Relaxed structures from a DFT study of interstitial H near the interface of amorphous Al2O3 on amorphous InGa3Zn2O8

They can include metastable forms and reference structures, such as a clean host or a free molecule. Learned potentials proposed many of the starting structures, and made any amorphous part.

A periodic cell (Al52Ga30HIn10O158Zn20, charge -1), relaxed in r2SCAN:
271
Lattice="11 0 0 0 11 0 0 0 25.3497" pbc="T T T"
Ga 8.341 3.874 0.242
O 7.847 9.394 0.191
O 0.223 9.914 0.261
In 2.481 3.952 0.441
Zn 3.523 0.804 0.578
Zn 7.431 0.299 0.776
O 5.878 7.131 0.933
Ga 5.539 5.22 0.985
Ga 9.547 9.096 0.952
O 3.672 5.531 1.105
Ga 3.14 7.332 1.072
O 5.725 3.213 1.204
O 8.861 5.445 1.201
In 10.867 6.161 1.248
O 1.328 7.708 1.195
O 3.256 10.078 1.378
O 8.978 2.804 1.616
O 2.925 2.333 1.667
Zn 10.938 2.825 1.736
O 0.295 0.923 1.766
Zn 1.447 10.051 1.907
H 5.669 9.224 2.11
O 8.877 10.534 2.15
O 6.186 0.449 2.31
O 0.749 4.459 2.342
O 9.796 7.795 2.366
Ga 6.037 2.216 2.674
O 5.947 5.489 2.838
O 3.774 7.855 2.755
Zn 8.26 6.4 2.852
Ga 4.34 9.973 2.854
Ga 5.587 7.363 3.022
Ga 10.165 0.344 3.205
Zn 8.773 3.687 3.285
Ga 2.851 1.989 3.458
O 7.262 7.89 3.536
O 0.351 9.851 3.556
In 7.207 9.947 3.562
O 2.958 0.19 3.748
O 4.624 2.59 3.902
O 1.012 6.728 3.87
Ga 10.768 8.07 3.938
O 7.284 2.568 3.968
Zn 4.753 4.664 4.015
Ga 1.261 4.817 4.089
O 9.992 1.908 4.237
O 8.808 5.237 4.334
Zn 2.838 7.194 4.427
O 5.272 9.899 4.488
O 1.738 2.857 4.591
O 3.051 5.16 4.727
Zn 1.713 10.445 4.933
O 8.693 10.726 4.87
O 4.848 7.303 5.041
Ga 8.313 1.579 5.207
Ga 5.491 2.501 5.59
O 2.583 8.799 5.638
O 5.899 4.307 5.681
O 10.28 8.069 5.701
Zn 10.763 2.867 5.85
O 0.54 4.686 5.835
Ga 4.481 8.955 5.948
O 6.662 1.176 6.069
In 7.843 5.008 6.208
Zn 4.84 6.029 6.422
O 8.786 2.927 6.472
In 2.479 3.885 6.543
O 0.583 10.429 6.508
Zn 10.795 6.311 6.664
In 9.274 9.652 6.677
O 4.051 2.424 6.755
O 4.589 10.491 7.059
Ga 1.333 8.757 7.158
O 7.213 9.214 7.221
Ga 6.392 10.835 7.342
O 1.003 2.451 7.437
O 9.194 5.805 7.494
O 6.365 6.081 7.613
O 1.312 7.02 7.629
Zn 1.567 0.558 7.742
O 3.716 5.123 7.739
O 4.281 8.069 7.828
O 8.895 0.398 7.93
Ga 4.491 1.913 8.466
In 8.078 2.264 8.454
O 10.069 9.133 8.586
O 2.067 9.619 8.629
O 6.181 1.176 8.682
Zn 2.946 6.736 8.732
Ga 3.923 9.815 8.725
In 6.273 7.871 8.758
Ga 5.459 4.863 8.884
O 3.194 0.778 8.986
O 7.147 4.04 9.029
Ga 0.388 2.733 9.188
Zn 8.793 5.187 9.257
O 9.677 3.261 9.516
Ga 9.655 10.806 9.603
O 0.251 0.882 9.693
O 4.553 3.313 9.658
O 5.536 9.69 9.698
O 1.656 3.945 9.793
O 4.911 6.313 9.945
Ga 9.595 7.949 9.896
O 7.864 7.297 9.974
Zn 1.847 0.006 10.298
O 10.155 6.264 10.335
Zn 6.399 0.231 10.539
O 8.293 0.93 10.488
O 2.231 6.909 10.677
Ga 3.122 3.334 10.796
In 0.812 5.401 11.138
O 9.85 9.463 11.059
O 2.95 9.791 11.225
O 2.48 1.766 11.541
In 9.169 2.526 11.61
Zn 7.866 6.298 11.719
Ga 4.424 6.38 11.722
Ga 2.209 8.298 11.928
O 5.355 1.012 12.011
O 0.014 3.505 11.956
O 3.531 4.676 12.028
O 8.257 4.435 12.124
Zn 3.676 0.186 12.396
O 6.089 6.869 12.401
Ga 1.103 1.554 12.801
O 10.319 1.091 12.859
Ga 9.86 9.078 12.861
O 3.538 7.501 12.984
O 8.525 7.782 13.015
O 0.669 8.322 13.037
O 0.633 5.627 13.274
Ga 6.188 1.851 13.376
O 2.007 0.05 13.468
Ga 6.753 8.209 13.52
O 8.035 2.095 13.594
O 5.997 3.663 13.648
Al 0.062 4.033 13.662
Zn 4.121 4.139 13.745
Al 7.84 4.065 13.801
O 6.591 10.007 13.758
O 1.292 2.842 14.078
Al 0.726 7.031 14.282
O 9.726 10.005 14.452
Ga 9.463 0.926 14.584
O 9.563 4.01 14.59
O 7.516 5.574 14.783
Al 3.773 7.491 14.81
O 4.231 5.693 15.011
O 5.528 1.345 15.09
O 5.79 7.599 15.086
O 3.397 9.289 15.089
Al 2.04 10.464 15.106
O 2.124 6.775 15.265
O 10.369 7.261 15.349
Al 6.496 10.828 15.283
O 3.32 3.419 15.489
Al 5.902 5.772 15.61
Al 8.798 6.478 15.706
Al 1.478 2.502 15.841
O 8.078 0.368 15.898
O 10.565 1.889 15.913
Al 2.589 5.116 15.882
O 2.322 0.943 16.022
Al 9.986 8.978 15.957
O 0.725 9.645 16.022
Al 4.824 2.681 16.141
O 0.891 4.274 16.131
O 8.297 8.194 16.084
Al 9.875 3.564 16.389
O 5.857 4.107 16.466
O 5.779 9.802 16.501
Al 6.623 8.202 16.722
Al 4.112 9.362 16.721
O 8.156 2.864 16.947
O 9.04 5.175 16.924
O 4.122 7.654 17.023
O 6.729 6.36 17.171
Al 7.373 4.412 17.355
Al 8.043 1.203 17.463
O 4.39 1.936 17.642
O 2.72 5.309 17.627
O 2.97 10.196 17.65
Al 1.217 9.616 17.749
O 1.63 2.518 17.797
Al 2.764 1.019 17.906
O 10.255 9.103 18.071
O 10.382 3.453 18.214
Al 1.25 4.342 18.215
Al 2.957 6.983 18.157
O 1.484 7.955 18.221
O 6.613 0.618 18.326
O 6.922 8.54 18.45
O 9.434 0.795 18.477
Al 0.003 1.79 18.532
O 0.973 0.185 18.578
O 0.192 5.734 18.561
Al 7.321 6.833 18.923
Al 10.833 7.431 18.939
Al 9.545 5.053 18.951
O 7.579 4.778 19.08
O 9.068 6.865 19.087
Al 5.21 1.564 19.2
Al 9.52 10.222 19.328
Al 6.452 10.065 19.364
O 3.481 0.938 19.659
O 4.814 9.348 19.682
O 3.522 6.821 19.802
O 1.927 4.252 20.029
O 6.014 2.925 20.128
O 6.027 6.45 20.085
O 0.534 1.872 20.247
O 8.023 10.062 20.228
Al 1.058 0.123 20.461
Al 6.206 4.711 20.522
O 5.783 0.472 20.621
O 2.204 9.731 20.604
O 9.847 4.695 20.678
O 0.271 7.491 20.66
Al 4.97 7.828 20.674
O 10.515 10.285 20.747
Al 3.873 10.491 20.681
Al 2.982 5.485 20.798
Al 1.354 3.043 21.209
O 4.424 4.63 21.405
Al 6.611 1.834 21.488
Al 0.104 5.827 21.53
Al 1.804 8.137 21.549
O 6.308 8.555 21.668
O 1.858 6.229 21.932
O 3.661 8.156 21.941
Al 7.659 9.561 21.897
O 8.288 2.338 21.991
O 7.234 4.892 22.032
O 2.743 2.447 22.209
Al 8.923 4.222 22.153
O 1.065 0.377 22.25
O 0.47 3.962 22.4
O 3.984 10.927 22.501
Al 10.682 10.163 22.573
Al 4.166 3.403 22.665
O 9.155 9.054 22.701
O 5.669 2.486 22.844
O 9.836 6.046 22.752
O 7.141 0.074 22.871
Al 2.528 0.831 23.009
O 0.86 8.813 23.04
Al 8.463 1.328 23.474
Al 6.622 5.752 23.472
Al 9.282 7.477 23.539
O 5.047 6.37 23.606
Al 4.223 7.874 23.561
Al 5.425 10.758 23.569
O 9.987 0.476 23.839
O 9.28 3.801 23.943
O 7.622 7.107 24.033
Al 0.046 3.957 24.076
O 5.398 9.103 24.222
O 4.042 3.467 24.427
O 2.068 0.624 24.652
O 2.86 7.973 24.669
Al 5.744 2.622 24.764
O 6.672 4.531 24.815
Al 1.036 8.402 24.808
O 5.176 0.874 24.911
O 7.555 1.904 24.893
O 0.914 5.164 25.006
O 10.256 7.708 24.996
O 0.46 2.595 25.111
Al 6.653 8.181 25.106
Al 0.356 0.762 25.193

A periodic cell (Al52Ga30HIn10O158Zn20, charge +1), relaxed in r2SCAN:
271
Lattice="11 0 0 0 11 0 0 0 25.3497" pbc="T T T"
Ga 8.374 3.844 0.237
O 7.895 9.366 0.226
O 0.309 9.921 0.316
In 2.485 3.935 0.407
Zn 3.626 0.975 0.567
Zn 7.568 0.31 0.705
H 3.612 9.585 0.812
Ga 5.598 5.201 0.979
O 5.888 7.141 0.963
Ga 9.596 9.08 0.963
O 3.722 5.452 1.145
Ga 3.177 7.195 1.064
O 5.769 3.147 1.213
O 8.886 5.42 1.19
In 10.881 6.145 1.213
O 1.393 7.635 1.186
O 3.368 10.199 1.528
O 8.989 2.78 1.633
O 2.93 2.36 1.691
Zn 10.931 2.857 1.732
O 0.32 0.961 1.786
Zn 1.409 10.244 1.97
O 8.962 10.547 2.138
O 6.269 0.318 2.162
O 0.779 4.471 2.324
O 9.837 7.764 2.348
Ga 6.044 2.056 2.63
O 3.896 7.906 2.672
O 5.985 5.415 2.838
Zn 8.306 6.392 2.841
Ga 5.623 7.244 3.108
Ga 10.179 0.377 3.247
Zn 8.698 3.638 3.303
O 7.269 7.963 3.308
Ga 3.852 9.766 3.401
Ga 2.821 2.017 3.471
In 7.281 9.996 3.484
O 0.323 9.848 3.604
O 2.665 0.214 3.726
O 4.636 2.443 3.89
O 1.031 6.736 3.907
Ga 10.758 8.056 3.938
O 7.26 2.426 3.96
Zn 4.784 4.518 3.969
Ga 1.266 4.817 4.076
O 9.98 1.92 4.283
O 8.732 5.198 4.337
Zn 2.868 7.118 4.443
O 5.389 9.854 4.371
O 1.737 2.892 4.6
O 3.099 5.145 4.671
O 8.713 10.709 4.889
O 5 7.224 5.012
O 2.966 8.968 5.01
Zn 1.586 10.337 5.096
Ga 8.297 1.532 5.253
Ga 5.493 2.405 5.599
O 10.072 8.008 5.619
O 5.901 4.218 5.658
O 0.532 4.701 5.815
Zn 10.699 2.926 5.889
Ga 4.67 8.886 5.944
O 6.667 1.111 6.149
In 7.817 4.973 6.246
Zn 4.83 5.912 6.37
O 8.762 2.857 6.535
In 2.449 3.872 6.538
Zn 10.765 6.338 6.589
O 4.018 2.407 6.728
In 9.109 9.546 6.673
O 0.582 10.327 6.676
O 4.551 10.476 6.97
O 7.059 9.139 7.112
O 1.392 7.07 7.402
O 0.957 2.483 7.451
O 9.223 5.732 7.494
Ga 6.329 10.794 7.479
O 6.329 6.043 7.594
O 3.678 5.114 7.716
O 4.246 8.058 7.739
Ga 0.874 8.75 7.736
Zn 1.501 0.612 7.767
O 8.779 0.207 8.092
O 10.135 8.828 8.434
Ga 4.427 1.931 8.454
In 8.034 2.231 8.512
Ga 3.861 9.796 8.631
O 6.118 1.216 8.719
Zn 2.899 6.722 8.693
In 6.203 7.826 8.751
O 3.145 0.731 8.885
Ga 5.435 4.849 8.897
O 2.04 9.513 8.89
O 7.125 4.038 9.03
Ga 0.373 2.757 9.223
Zn 8.788 5.15 9.267
O 9.653 3.238 9.547
O 5.552 9.763 9.518
O 4.491 3.321 9.643
O 0.249 0.876 9.68
O 1.62 3.977 9.818
Ga 9.582 10.948 9.789
O 4.872 6.325 9.93
Ga 9.534 7.916 9.907
O 7.805 7.33 9.952
Zn 1.912 0.038 10.355
O 10.081 6.244 10.385
Zn 6.301 0.278 10.572
O 8.215 1.035 10.562
O 2.124 6.937 10.6
Ga 3.086 3.361 10.821
O 9.818 9.488 10.969
In 0.765 5.412 11.199
O 3.037 9.812 11.29
O 2.449 1.756 11.486
In 9.171 2.616 11.687
Zn 7.875 6.331 11.728
Ga 4.462 6.377 11.742
Ga 2.22 8.306 11.87
O 3.554 4.689 12.03
O 5.32 1.051 12.051
O 0.018 3.545 12.062
O 8.213 4.477 12.131
O 6.103 6.924 12.386
Zn 3.68 0.184 12.509
O 10.297 1.06 12.8
Ga 1.072 1.563 12.767
Ga 9.878 9.13 12.834
O 8.527 7.859 12.95
O 3.517 7.485 12.951
O 0.656 8.352 12.976
O 0.688 5.665 13.299
Ga 6.197 1.886 13.398
O 1.974 0.064 13.471
Ga 6.766 8.257 13.525
O 8.044 2.128 13.615
O 6.001 3.697 13.668
Al 0.17 4.08 13.837
Zn 4.118 4.15 13.763
Al 7.842 4.114 13.823
O 6.592 10.054 13.76
O 1.384 2.8 14.037
Al 0.741 7.093 14.27
O 9.735 10.037 14.432
Ga 9.466 0.954 14.573
O 9.554 4.044 14.59
O 7.521 5.628 14.788
Al 3.776 7.522 14.783
O 4.228 5.726 15.005
O 5.54 1.379 15.108
O 5.792 7.635 15.077
O 3.41 9.32 15.074
Al 2.04 10.49 15.111
O 2.131 6.847 15.27
O 10.37 7.303 15.324
Al 6.507 10.862 15.297
O 3.33 3.453 15.511
Al 5.901 5.81 15.617
Al 8.811 6.511 15.717
Al 1.529 2.527 15.812
O 8.097 0.39 15.906
O 10.58 1.921 15.879
O 0.864 4.315 15.882
Al 2.568 5.164 15.858
Al 9.989 9.014 15.94
O 2.346 0.96 16.033
O 0.727 9.671 16.025
O 8.305 8.232 16.079
Al 4.839 2.72 16.156
Al 9.877 3.589 16.377
O 5.87 4.147 16.476
O 5.786 9.832 16.508
Al 6.63 8.235 16.724
Al 4.119 9.379 16.712
O 9.061 5.21 16.936
O 8.175 2.897 16.96
O 4.142 7.674 17.035
O 6.745 6.397 17.177
Al 7.387 4.448 17.361
Al 8.067 1.233 17.467
O 2.674 5.331 17.608
O 4.405 1.968 17.653
O 2.989 10.212 17.657
O 1.649 2.583 17.764
Al 1.228 9.642 17.753
Al 2.784 1.042 17.901
O 10.283 9.137 18.097
O 10.428 3.493 18.197
Al 2.968 7.003 18.16
O 1.502 7.982 18.239
O 6.637 0.652 18.334
Al 1.296 4.358 18.333
O 9.458 0.829 18.49
Al 0.028 1.819 18.527
O 6.946 8.576 18.45
O 1.008 0.225 18.577
O 0.229 5.755 18.61
Al 9.566 5.087 18.949
Al 7.348 6.872 18.922
Al 10.858 7.466 18.957
O 7.6 4.815 19.087
O 9.096 6.897 19.089
Al 5.23 1.6 19.203
Al 9.542 10.252 19.343
Al 6.482 10.102 19.355
O 3.501 0.967 19.667
O 4.859 9.373 19.72
O 3.55 6.833 19.805
O 6.031 2.968 20.128
O 1.998 4.255 20.067
O 6.071 6.495 20.112
O 0.577 1.901 20.245
O 8.043 10.064 20.241
Al 1.095 0.152 20.468
Al 6.248 4.75 20.524
O 5.814 0.514 20.632
O 2.239 9.755 20.629
O 9.87 4.723 20.679
O 0.291 7.527 20.687
Al 5.002 7.855 20.697
Al 3.905 10.526 20.683
Al 3.028 5.517 20.833
O 10.546 10.322 20.761
Al 1.407 3.039 21.233
Al 6.649 1.882 21.468
O 4.467 4.67 21.451
Al 0.128 5.851 21.525
Al 1.837 8.152 21.559
O 6.31 8.577 21.76
O 1.876 6.245 21.947
Al 7.696 9.56 21.908
O 8.332 2.354 21.974
O 7.266 4.907 22.047
O 3.685 8.14 21.973
Al 8.958 4.236 22.15
O 2.79 2.442 22.237
O 1.101 0.399 22.277
O 0.5 3.96 22.393
O 4.028 10.918 22.513
Al 10.726 10.162 22.575
Al 4.21 3.408 22.673
O 9.201 9.053 22.708
O 5.722 2.507 22.848
O 9.883 6.04 22.779
O 7.207 0.074 22.888
Al 2.578 0.82 23.031
O 0.922 8.83 23.076
Al 8.519 1.34 23.447
Al 6.648 5.759 23.482
Al 9.324 7.479 23.546
Al 5.495 10.763 23.547
Al 4.295 7.925 23.582
O 5.084 6.404 23.696
O 10.032 0.474 23.869
O 9.315 3.79 23.945
Al 0.077 3.972 24.059
O 7.671 7.091 24.054
O 5.45 9.141 24.293
O 4.078 3.456 24.441
O 2.144 0.604 24.699
Al 5.803 2.625 24.752
O 6.692 4.521 24.83
O 2.983 8.134 24.778
Al 1.088 8.419 24.84
O 5.218 0.885 24.883
O 7.615 1.92 24.871
O 0.959 5.179 24.981
O 10.307 7.731 25.003
O 0.52 2.611 25.108
Al 6.701 8.156 25.124
Al 0.401 0.778 25.18

A periodic cell (Al52Ga30HIn10O158Zn20, net moment 1 μB), relaxed in r2SCAN:
271
Lattice="11 0 0 0 11 0 0 0 25.3497" pbc="T T T"
Ga 8.356 3.9 0.225
O 7.88 9.378 0.199
O 0.278 9.895 0.275
In 2.502 3.89 0.425
Zn 7.577 0.33 0.719
Zn 3.589 0.683 0.674
O 5.605 7.158 0.717
Ga 9.584 9.08 0.92
Ga 5.53 5.214 0.961
Ga 3.417 7.316 1.001
O 5.772 3.193 1.202
O 3.669 5.45 1.163
O 8.932 5.458 1.159
In 10.966 6.181 1.246
O 1.501 7.716 1.191
H 5.5 9.492 1.385
O 8.962 2.816 1.613
O 2.972 2.285 1.678
Zn 10.912 2.858 1.689
O 3.265 10.118 1.738
O 0.339 0.977 1.755
Zn 1.421 9.689 1.9
O 8.974 10.537 2.136
O 6.303 0.39 2.201
O 0.759 4.456 2.328
O 9.853 7.788 2.322
Ga 6.039 2.127 2.632
O 5.989 5.502 2.804
Zn 8.286 6.39 2.772
O 3.905 7.807 2.775
O 7.249 7.98 3.128
Ga 10.273 0.371 3.159
Zn 8.704 3.674 3.282
Ga 5.6 7.283 3.326
Ga 2.811 2.009 3.46
Ga 3.83 9.858 3.457
In 7.273 10 3.472
O 0.364 9.824 3.599
O 4.634 2.547 3.868
Zn 4.752 4.583 3.915
O 0.932 6.713 3.873
O 7.269 2.482 3.962
Ga 10.69 8.065 3.96
O 2.852 0.345 4.141
Ga 1.245 4.806 4.079
O 9.995 1.858 4.273
O 8.721 5.237 4.314
Zn 2.776 7.132 4.331
O 5.402 9.762 4.395
O 1.737 2.942 4.579
O 3.084 5.206 4.682
O 8.649 10.681 4.926
O 2.932 8.913 5.038
Zn 1.582 10.348 5.129
Ga 8.298 1.523 5.211
O 5.125 7.218 5.157
Ga 5.479 2.455 5.567
O 5.888 4.267 5.63
O 10.017 7.996 5.637
O 0.506 4.692 5.828
Zn 10.7 2.896 5.864
Ga 4.601 8.85 5.978
O 6.638 1.14 6.106
In 7.803 4.983 6.218
Zn 4.791 5.861 6.417
O 8.752 2.855 6.506
In 2.43 3.862 6.531
Zn 10.736 6.326 6.593
O 4.036 2.436 6.736
In 9.118 9.576 6.697
O 0.529 10.292 6.687
O 4.523 10.445 6.994
O 7.081 9.166 7.204
O 0.952 2.447 7.441
O 1.342 7.048 7.448
Ga 6.3 10.812 7.388
O 9.186 5.729 7.495
O 6.306 6.016 7.65
Zn 1.496 0.571 7.767
O 3.63 5.09 7.75
O 4.204 8.046 7.793
Ga 0.847 8.734 7.758
O 8.849 0.25 8.092
Ga 4.434 1.923 8.45
In 8.037 2.218 8.491
O 10.112 8.828 8.467
O 6.119 1.173 8.696
Zn 2.874 6.7 8.709
Ga 3.851 9.787 8.679
In 6.177 7.827 8.776
O 3.143 0.739 8.895
Ga 5.443 4.834 8.942
O 2.011 9.549 8.878
O 7.122 4 9.076
Ga 0.369 2.738 9.209
Zn 8.771 5.131 9.264
O 9.653 3.227 9.54
O 5.489 9.713 9.621
O 0.245 0.877 9.715
O 4.499 3.299 9.662
O 1.61 3.958 9.822
Ga 9.584 10.942 9.8
Ga 9.506 7.907 9.925
O 4.856 6.302 9.964
O 7.779 7.327 9.981
Zn 1.905 0.046 10.365
O 10.055 6.228 10.39
Zn 6.296 0.247 10.562
O 8.204 1.016 10.568
O 2.088 6.931 10.607
Ga 3.08 3.349 10.822
O 9.802 9.479 10.988
In 0.742 5.394 11.196
O 3.006 9.8 11.294
O 2.451 1.748 11.501
In 9.162 2.602 11.678
Zn 7.863 6.313 11.735
Ga 4.453 6.364 11.767
Ga 2.201 8.292 11.879
O 5.315 1.03 12.05
O 3.536 4.676 12.039
O 0.004 3.534 12.068
O 8.201 4.459 12.131
O 6.095 6.9 12.412
Zn 3.675 0.166 12.508
O 10.289 1.047 12.803
Ga 1.064 1.546 12.768
Ga 9.866 9.12 12.845
O 3.505 7.479 12.962
O 8.521 7.842 12.965
O 0.643 8.343 12.988
O 0.67 5.656 13.298
Ga 6.19 1.865 13.396
O 1.968 0.05 13.477
Ga 6.759 8.243 13.534
O 8.035 2.111 13.615
O 5.992 3.677 13.666
Al 0.166 4.069 13.844
Zn 4.11 4.127 13.764
Al 7.833 4.095 13.822
O 6.587 10.04 13.766
O 1.383 2.786 14.031
Al 0.728 7.08 14.274
O 9.725 10.027 14.441
Ga 9.456 0.943 14.574
O 9.543 4.027 14.585
O 7.512 5.613 14.783
Al 3.769 7.515 14.8
O 4.22 5.713 15
O 5.532 1.364 15.109
O 5.786 7.622 15.084
O 3.409 9.316 15.08
Al 2.039 10.481 15.119
O 2.12 6.835 15.269
O 10.362 7.293 15.333
Al 6.499 10.847 15.304
O 3.324 3.44 15.509
Al 5.893 5.798 15.614
Al 8.799 6.501 15.715
Al 1.521 2.517 15.806
Al 2.558 5.149 15.847
O 8.089 0.379 15.906
O 10.574 1.912 15.872
O 0.855 4.307 15.852
O 2.342 0.957 16.031
Al 9.984 9.005 15.952
O 0.721 9.665 16.026
O 8.297 8.222 16.081
Al 4.832 2.705 16.158
Al 9.861 3.575 16.37
O 5.861 4.135 16.471
O 5.781 9.813 16.511
Al 6.628 8.222 16.733
Al 4.114 9.369 16.726
O 8.162 2.883 16.949
O 9.05 5.195 16.923
O 4.118 7.657 17.014
O 6.739 6.381 17.171
Al 7.38 4.434 17.356
Al 8.05 1.221 17.47
O 2.658 5.313 17.595
O 2.97 10.209 17.647
O 4.4 1.958 17.656
O 1.64 2.583 17.755
Al 1.218 9.639 17.757
Al 2.776 1.038 17.904
Al 2.946 6.986 18.142
O 10.272 9.135 18.088
O 10.418 3.487 18.183
O 1.487 7.973 18.224
O 6.626 0.628 18.328
Al 1.285 4.35 18.336
O 9.455 0.832 18.476
Al 0.019 1.818 18.519
O 6.938 8.552 18.459
O 0.993 0.23 18.568
O 0.216 5.747 18.581
Al 9.558 5.075 18.944
Al 7.339 6.848 18.926
Al 10.844 7.453 18.945
O 7.605 4.793 19.078
O 9.087 6.883 19.076
Al 5.228 1.572 19.207
Al 9.546 10.261 19.336
Al 6.469 10.075 19.378
O 3.487 0.956 19.664
O 4.817 9.364 19.65
O 3.543 6.808 19.774
O 6.058 2.923 20.127
O 1.972 4.255 20.064
O 6.047 6.45 20.081
O 0.565 1.912 20.236
O 8.053 10.093 20.224
Al 1.082 0.165 20.466
Al 6.235 4.712 20.522
O 5.801 0.475 20.621
Al 4.995 7.841 20.635
O 2.2 9.756 20.586
O 9.876 4.713 20.669
O 0.278 7.514 20.668
Al 3.877 10.492 20.671
Al 3.027 5.503 20.819
O 10.537 10.333 20.761
Al 1.39 3.042 21.243
O 4.454 4.606 21.382
Al 6.657 1.828 21.481
Al 0.125 5.846 21.53
Al 1.821 8.162 21.527
O 6.344 8.584 21.609
O 1.883 6.255 21.926
O 3.679 8.2 21.885
Al 7.698 9.575 21.888
O 8.337 2.351 21.973
O 7.272 4.889 22.029
Al 8.96 4.224 22.143
O 1.096 0.416 22.266
O 2.769 2.458 22.251
O 0.49 3.983 22.397
O 4.004 10.938 22.483
Al 10.717 10.184 22.582
Al 4.211 3.404 22.663
O 9.189 9.061 22.713
O 5.703 2.466 22.844
O 9.857 6.045 22.76
O 7.19 0.103 22.85
Al 2.567 0.83 23.041
O 0.91 8.838 23.033
Al 6.649 5.77 23.449
O 5.068 6.375 23.426
Al 8.524 1.359 23.461
Al 4.286 7.9 23.485
Al 5.461 10.803 23.528
Al 9.312 7.479 23.55
O 10.029 0.481 23.873
O 9.318 3.778 23.944
Al 0.083 3.972 24.073
O 7.645 7.116 24.053
O 5.455 9.137 24.137
O 4.096 3.488 24.426
O 2.956 8.008 24.642
O 2.15 0.559 24.696
Al 5.757 2.6 24.765
O 6.688 4.57 24.822
Al 1.127 8.386 24.777
O 5.17 0.866 24.905
O 7.582 1.918 24.867
O 0.963 5.171 25.001
O 10.34 7.699 24.985
O 0.554 2.6 25.088
Al 6.643 8.205 25.088
Al 0.44 0.752 25.23
